Relaxed crystal structures

PtGaAl (R-3m), relaxed in r2SCAN:
{"group": "R-3m", "cell": {"a": 4.17, "c": 20.608}, "sites": [["Pt", "3a", 0, 0, 0], ["Pt", "3b", 0, 0, 0.5], ["Ga", "6c", 0, 0, 0.1238], ["Al", "6c", 0, 0, 0.3752]]}

PdGaAl (R-3m), relaxed in r2SCAN:
{"group": "R-3m", "cell": {"a": 4.18, "c": 20.399}, "sites": [["Pd", "6c", 0, 0, 0.2511], ["Ga", "6c", 0, 0, 0.1244], ["Al", "6c", 0, 0, 0.375]]}

LaGaAl (P63/mmc), relaxed in r2SCAN:
{"group": "P6_3/mmc", "cell": {"a": 4.354, "c": 9.019}, "sites": [["La", "2a", 0, 0, 0], ["Al", "2c", "1/3", "2/3", 0.25], ["Ga", "2d", "1/3", "2/3", 0.75]]}

LaGaAl (P6/mmm), relaxed in r2SCAN:
{"group": "P6/mmm", "cell": {"a": 4.378, "c": 8.977}, "sites": [["La", "2e", 0, 0, 0.2479], ["Ga", "2c", "1/3", "2/3", 0], ["Al", "2d", "1/3", "2/3", 0.5]]}

LaBeGa (P-6m2), relaxed in r2SCAN:
{"group": "P-6m2", "cell": {"a": 4.108, "c": 4.478}, "sites": [["La", "1a", 0, 0, 0], ["Be", "1d", "1/3", "2/3", 0.5], ["Ga", "1f", "2/3", "1/3", 0.5]]}

LaGaAl (P3m1), relaxed in r2SCAN:
{"group": "P3m1", "cell": {"a": 4.373, "c": 22.447}, "sites": [["La", "1a", 0, 0, 0.0996], ["La", "1a", 0, 0, 0.3015], ["La", "1a", 0, 0, 0.4997], ["La", "1a", 0, 0, 0.7017], ["La", "1a", 0, 0, 0.8995], ["Al", "1b", "1/3", "2/3", -0.0004], ["Ga", "1c", "2/3", "1/3", -0.0008], ["Al", "1b", "1/3", "2/3", 0.1997], ["Al", "1c", "2/3", "1/3", 0.2013], ["Ga", "1b", "1/3", "2/3", 0.3976], ["Ga", "1c", "2/3", "1/3", 0.4036], ["Al", "1b", "1/3", "2/3", 0.6005], ["Al", "1c", "2/3", "1/3", 0.6008], ["Ga", "1b", "1/3", "2/3", 0.8056], ["Ga", "1c", "2/3", "1/3", 0.7961]]}

PrGaAl (P-6m2), relaxed in r2SCAN:
{"group": "P-6m2", "cell": {"a": 4.324, "c": 4.374}, "sites": [["Pr", "1a", 0, 0, 0], ["Al", "1d", "1/3", "2/3", 0.5], ["Ga", "1f", "2/3", "1/3", 0.5]]}
